Relaxed crystal structures

CrAl8 (P-31m), relaxed in r2SCAN:
{"group": "P-31m", "cell": {"a": 4.849, "c": 6.848}, "sites": [["Cr", "1a", 0, 0, 0], ["Al", "2c", "1/3", "2/3", 0], ["Al", "6k", 0.329, 0, 0.3289]]}

CrAl4 (I4/m), relaxed in r2SCAN:
{"group": "I4/m", "cell": {"a": 6.296, "c": 3.793}, "sites": [["Cr", "2a", 0, 0, 0], ["Al", "8h", 0.2035, 0.3952, 0]]}

CrAl6 (P312), relaxed in r2SCAN:
{"group": "P312", "cell": {"a": 4.84, "c": 31.322}, "sites": [["Cr", "1a", 0, 0, 0], ["Cr", "2g", 0, 0, 0.2203], ["Cr", "2h", "1/3", "2/3", 0.3596], ["Cr", "1b", 0, 0, 0.5], ["Al", "1c", "1/3", "2/3", 0], ["Al", "1e", "2/3", "1/3", 0], ["Al", "6l", 0.3288, -0.0004, 0.0723], ["Al", "6l", 0.6735, 0.0008, 0.1468], ["Al", "2h", "1/3", "2/3", 0.217], ["Al", "2i", "2/3", "1/3", 0.218], ["Al", "6l", 0.3289, 0.9935, 0.289], ["Al", "2g", 0, 0, 0.3593], ["Al", "2i", "2/3", "1/3", 0.3593], ["Al", "6l", 0.6672, 0.994, 0.4297], ["Al", "1d", "1/3", "2/3", 0.5], ["Al", "1f", "2/3", "1/3", 0.5]]}

CrAl8 (P63/mcm), relaxed in r2SCAN:
{"group": "P6_3/mcm", "cell": {"a": 4.831, "c": 13.8}, "sites": [["Cr", "2a", 0, 0, 0.25], ["Al", "4c", "1/3", "2/3", 0.25], ["Al", "12k", 0.3293, 0, 0.0854]]}

CrAl8 (R-3), relaxed in r2SCAN:
{"group": "R-3", "cell": {"a": 4.876, "c": 20.34}, "sites": [["Cr", "3a", 0, 0, 0], ["Al", "6c", 0, 0, 0.3332], ["Al", "18f", 0.3279, -0.0019, 0.1098]]}
